Relaxed structures: Pm-3m AuZn(100) on Fm-3m CaO(100)

5 cells of AuZn(100) on 4 of CaO(100), with [02-1] along [011]; the film is strained by −3.5% and −3.5% in the plane and +6.5% along its normal. The learned potential PET-MAD placed the film on the substrate, for up to three pairs of terminations. DFT then relaxed up to 6 Å on each side of the interface, with the rest of the substrate held and the rest of the film rigid, and the same atoms of each slab alone.

The interface (20 Au, 32 Ca, 32 O and 20 Zn atoms), relaxed in r2SCAN+rVV10:
104
Lattice="6.7783 0 0 0 6.7783 0 0 0 44.8" pbc="T T F"
Ca 1.696 1.692 7.032
Ca 5.085 1.692 7.032
Ca 1.696 5.081 7.032
Ca 5.085 5.081 7.032
O -0.001 3.386 7.063
O 3.389 3.386 7.063
O -0.001 6.775 7.063
O 3.389 6.775 7.063
O 1.694 1.694 9.408
O 5.083 1.694 9.408
Ca 0.001 3.388 9.398
Ca 3.39 3.388 9.398
O 1.694 5.084 9.408
O 5.083 5.084 9.408
Ca 0.001 6.777 9.398
Ca 3.39 6.777 9.398
O 0 0 11.79
O 3.389 0 11.79
Ca 1.695 1.695 11.79
Ca 5.084 1.695 11.79
O 0 3.389 11.79
O 3.389 3.389 11.79
Ca 1.695 5.084 11.79
Ca 5.084 5.084 11.79
Ca 0 0 14.187
Ca 3.389 0 14.187
O 1.695 1.695 14.187
O 5.084 1.695 14.187
Ca 0 3.389 14.187
Ca 3.389 3.389 14.187
O 1.695 5.084 14.187
O 5.084 5.084 14.187
O 0 0 16.583
O 3.389 0 16.583
Ca 1.695 1.695 16.583
Ca 5.084 1.695 16.583
O 0 3.389 16.583
O 3.389 3.389 16.583
Ca 1.695 5.084 16.583
Ca 5.084 5.084 16.583
Ca 0 0 18.98
Ca 3.389 0 18.98
O 1.695 1.695 18.98
O 5.084 1.695 18.98
Ca 0 3.389 18.98
Ca 3.389 3.389 18.98
O 1.695 5.084 18.98
O 5.084 5.084 18.98
O 3.369 0.004 21.373
Ca 1.677 1.698 21.362
Ca 5.079 1.683 21.367
O 3.386 3.376 21.373
O 6.761 3.387 21.386
Ca 1.691 5.069 21.357
Ca 5.066 5.085 21.364
O 6.776 6.768 21.371
O 1.658 1.699 23.736
O 5.08 1.654 23.721
O 1.706 5.045 23.703
O 5.036 5.115 23.705
Ca 3.311 0.012 23.751
Ca 3.38 3.369 23.769
Ca 6.751 3.409 23.779
Ca 0.024 6.725 23.752
Zn 5.221 1.413 25.795
Zn 4.795 5.357 25.833
Zn 1.449 1.817 25.977
Zn 1.905 4.84 26.068
Au 3.759 3.228 26.804
Zn 6.37 3.773 26.918
Au 0.122 6.414 26.856
Au 3.164 0.174 27.11
Au 5.685 1.637 28.384
Au 1.528 2.987 28.382
Zn 2.778 5.15 29.088
Zn 1.19 0.463 29.168
Zn 5.205 6.056 29.158
Zn 3.624 2.338 29.674
Zn 6.256 3.775 29.701
Au 2.907 0.281 31.163
Au 4.252 4.47 31.203
Au 0.273 5.767 31.188
Au 5.635 1.609 31.296
Au 1.568 3.012 31.287
Zn 0.899 0.985 32.882
Zn 3.61 2.341 32.882
Zn 6.322 3.696 32.882
Zn 2.255 5.052 32.882
Zn 4.966 6.407 32.882
Au 2.934 0.308 34.542
Au 5.645 1.664 34.542
Au 1.578 3.019 34.542
Au 4.289 4.375 34.542
Au 0.222 5.731 34.542
Zn 0.894 0.981 36.264
Zn 3.606 2.337 36.264
Zn 6.317 3.693 36.264
Zn 2.25 5.048 36.264
Zn 4.962 6.404 36.264
Au 2.925 0.301 37.802
Au 5.636 1.657 37.802
Au 1.569 3.013 37.802
Au 4.28 4.368 37.802
Au 0.213 5.724 37.802

The strained slab of Pm-3m AuZn(100) alone (20 Au and 20 Zn atoms), relaxed in r2SCAN+rVV10:
40
Lattice="6.7783 0 0 0 6.7783 0 0 0 25.6" pbc="T T F"
Zn 5.281 0.806 6.883
Zn 4.428 5.091 7.129
Zn 1.038 1.077 7.278
Au 3.537 2.702 7.309
Zn 6.154 3.241 7.364
Zn 1.968 4.824 7.43
Au 6.566 5.711 8.362
Au 3.132 0.135 8.467
Au 1.371 2.944 9.102
Au 5.623 1.553 9.418
Zn 1.077 0.548 10.261
Zn 6.089 3.888 10.378
Zn 2.329 5.024 10.363
Zn 4.794 6.123 10.43
Zn 3.453 2.281 10.498
Au 1.41 2.94 12.106
Au 2.849 0.236 12.206
Au 5.559 1.553 12.245
Au 4.174 4.255 12.18
Au 0.161 5.668 12.151
Zn 0.804 0.898 13.834
Zn 3.515 2.254 13.834
Zn 6.226 3.61 13.834
Zn 2.159 4.965 13.834
Zn 4.871 6.321 13.834
Au 2.838 0.222 15.494
Au 5.55 1.577 15.494
Au 1.483 2.933 15.494
Au 4.194 4.288 15.494
Au 0.127 5.644 15.494
Zn 0.799 0.895 17.216
Zn 3.511 2.251 17.216
Zn 6.222 3.606 17.216
Zn 2.155 4.962 17.216
Zn 4.866 6.318 17.216
Au 2.829 0.215 18.754
Au 5.541 1.571 18.754
Au 1.474 2.926 18.754
Au 4.185 4.282 18.754
Au 0.118 5.638 18.754

The interface (20 Au, 32 Ca, 32 O and 20 Zn atoms), relaxed in r2SCAN+rVV10:
104
Lattice="6.7783 0 0 0 6.7783 0 0 0 44.8" pbc="T T F"
Ca 1.696 1.692 6.884
Ca 5.085 1.692 6.884
O -0.001 3.386 6.915
O 3.389 3.386 6.915
Ca 1.696 5.081 6.884
Ca 5.085 5.081 6.884
O -0.001 6.775 6.915
O 3.389 6.775 6.915
O 1.694 1.694 9.26
O 5.083 1.694 9.26
Ca 0.001 3.388 9.25
Ca 3.39 3.388 9.25
O 1.694 5.084 9.26
O 5.083 5.084 9.26
Ca 0.001 6.777 9.25
Ca 3.39 6.777 9.25
O 0 0 11.642
O 3.389 0 11.642
Ca 1.695 1.695 11.642
Ca 5.084 1.695 11.642
O 0 3.389 11.642
O 3.389 3.389 11.642
Ca 1.695 5.084 11.642
Ca 5.084 5.084 11.642
Ca 0 0 14.039
Ca 3.389 0 14.039
O 1.695 1.695 14.039
O 5.084 1.695 14.039
Ca 0 3.389 14.039
Ca 3.389 3.389 14.039
O 1.695 5.084 14.039
O 5.084 5.084 14.039
O 0 0 16.435
O 3.389 0 16.435
Ca 1.695 1.695 16.435
Ca 5.084 1.695 16.435
O 0 3.389 16.435
O 3.389 3.389 16.435
Ca 1.695 5.084 16.435
Ca 5.084 5.084 16.435
Ca 0 0 18.832
Ca 3.389 0 18.832
O 1.695 1.695 18.832
O 5.084 1.695 18.832
Ca 0 3.389 18.832
Ca 3.389 3.389 18.832
O 1.695 5.084 18.832
O 5.084 5.084 18.832
O 0.014 0.01 21.235
O 3.381 0.014 21.235
Ca 1.695 1.695 21.224
Ca 5.084 1.695 21.219
O 0.01 3.376 21.235
O 3.376 3.381 21.235
Ca 1.695 5.085 21.219
Ca 5.084 5.085 21.201
O 5.083 1.699 23.529
O 1.697 5.085 23.528
O 5.085 5.086 23.48
Ca 3.443 -0.001 23.616
Ca 3.391 3.443 23.613
Ca 6.726 3.392 23.613
Ca 6.778 6.726 23.616
O 1.695 1.692 23.693
Au 1.702 1.685 26.005
Au 5.638 0.276 26.515
Au 4.543 2.987 26.492
Au 0.35 4.483 26.513
Au 3.061 5.577 26.496
Zn 3.533 0.998 27.903
Zn 6.639 2.284 27.912
Zn 2.354 3.487 27.921
Zn 1.067 6.594 27.893
Zn 5.085 5.014 28.071
Au 5.763 0.312 29.656
Au 4.425 2.946 29.66
Au 0.382 4.358 29.664
Au 3.015 5.697 29.652
Au 1.702 1.637 29.811
Zn 3.763 0.926 31.311
Zn 6.422 2.339 31.313
Zn 2.41 3.697 31.31
Zn 5.087 5.025 31.251
Zn 0.997 6.356 31.313
Au 5.77 0.28 32.985
Au 1.703 1.636 32.985
Au 4.414 2.991 32.985
Au 0.347 4.347 32.985
Au 3.059 5.703 32.985
Zn 3.734 0.959 34.651
Zn 6.446 2.315 34.651
Zn 2.379 3.671 34.651
Zn 5.09 5.026 34.651
Zn 1.023 6.382 34.651
Au 5.765 0.28 36.339
Au 1.698 1.636 36.339
Au 4.41 2.991 36.339
Au 0.343 4.347 36.339
Au 3.054 5.703 36.339
Zn 3.73 0.958 37.884
Zn 6.442 2.314 37.884
Zn 2.375 3.669 37.884
Zn 5.086 5.025 37.884
Zn 1.019 6.381 37.884

The strained slab of Pm-3m AuZn(100) alone (20 Au and 20 Zn atoms), relaxed in r2SCAN+rVV10:
40
Lattice="6.7783 0 0 0 6.7783 0 0 0 25.6" pbc="T T F"
Au 5.772 0.283 7.054
Au 1.705 1.639 7.054
Au 4.416 2.994 7.054
Au 0.349 4.35 7.054
Au 3.061 5.705 7.054
Zn 3.739 0.961 8.598
Zn 6.45 2.316 8.598
Zn 2.383 3.672 8.598
Zn 5.094 5.028 8.598
Zn 1.027 6.383 8.598
Au 5.773 0.283 10.323
Au 1.706 1.638 10.323
Au 4.417 2.994 10.323
Au 0.35 4.35 10.323
Au 3.062 5.705 10.323
Zn 3.74 0.96 11.952
Zn 6.452 2.316 11.952
Zn 2.385 3.672 11.952
Zn 5.096 5.027 11.952
Zn 1.029 6.383 11.952
Au 5.775 0.282 13.637
Au 1.708 1.638 13.637
Au 4.42 2.994 13.637
Au 0.352 4.349 13.637
Au 3.064 5.705 13.637
Zn 3.739 0.962 15.303
Zn 6.451 2.317 15.303
Zn 2.384 3.673 15.303
Zn 5.095 5.029 15.303
Zn 1.028 6.384 15.303
Au 5.771 0.282 16.991
Au 1.704 1.638 16.991
Au 4.415 2.994 16.991
Au 0.348 4.349 16.991
Au 3.059 5.705 16.991
Zn 3.735 0.96 18.536
Zn 6.447 2.316 18.536
Zn 2.38 3.672 18.536
Zn 5.091 5.027 18.536
Zn 1.024 6.383 18.536
